Cd3Ga3Sb3Se2S (Cm)

Cd3Ga3Sb3Se2S was built from CdGaSbSe (R3m; itself a constructed crystal) by replacing 33.3% of the Se by S in an ordered pattern.

Structure relaxed by HSE06 in our DFT code. Relaxed separately: r2SCAN (our DFT code) and the machine-learned potential MACE-MPA-0.

Computing times, on virtual CPUs of a shared AMD EPYC server
Method | k-points | One run
HSE06 (our DFT code) | 2×2×2 | 1.7 min on 1 CPU
r2SCAN (our DFT code) | 4×4×4 | 3.1 min on 1 CPU
mBEEF (VASP) | 4×4×4 | not given
SCAN (VASP) | 4×4×4 | not given
HISS (our DFT code) | 2×2×2 | 1.8 min on 1 CPU
MACE-MPA-0 | n/a | under 1 s on 1 CPU
One run is the wall time to compute the 12-atom cell from scratch, at fixed geometry with those k-points, plus any analysis of its bands, orbitals and charges, which differs between methods. Semilocal runs correct the energies, forces and stresses of HSE06 (our DFT code) and HISS (our DFT code) for a coarse k-mesh, and a single run's time leaves them out.

Spin-orbit coupling is left out of the properties listed below, though the crystal holds Sb. The formation energy's elemental references include the S8 molecule. The HSE06 k-mesh is coarse, which can put its gap about 0.05 eV off.

The crystal is monoclinic (Cm). Its primitive cell in extended XYZ format, in Å:
12
Lattice="-6.4696 3.7355 0.0003 -0.0002 7.4705 -0.0003 -2.1559 -1.2447 -7.0482" pbc="T T T"
Ga -2.156 1.245 -3.362
Ga -4.312 4.979 -3.437
Ga -6.471 8.717 -3.437
S -2.159 1.243 -1.008
Se -4.307 4.974 -0.974
Se -6.473 8.724 -0.974
Cd -0.066 0.049 -0.03
Cd -2.147 3.653 -0.03
Cd -4.256 7.504 -0.034
Sb -2.162 6.242 -4.282
Sb -4.302 2.478 -4.282
Sb -6.475 6.222 -4.282

At 0 K, HSE06 finds no imaginary vibration at the zone centre.

Property | HSE06 | r2SCAN | MACE-MPA-0
Band gap (eV) | 0.91 | 0.58 | n/a
Formation energy (eV/atom) | −0.501 | −0.496 | −0.389
Volume per atom (Å³) | 28.39 | 28.26 | 29.22
Bulk modulus (GPa) | n/a | n/a | 45
Harmonic-mean electron mass (m_e) | n/a | 0.064 | n/a
Harmonic-mean hole mass (m_e) | n/a | 0.11 | n/a

In HSE06 the gap is direct in this ordered cell. AM05 in the program Quantum ESPRESSO disagrees on the band gap, giving 0.07 eV. PBEsol in our DFT code disagrees on the band gap, giving 0.10 eV.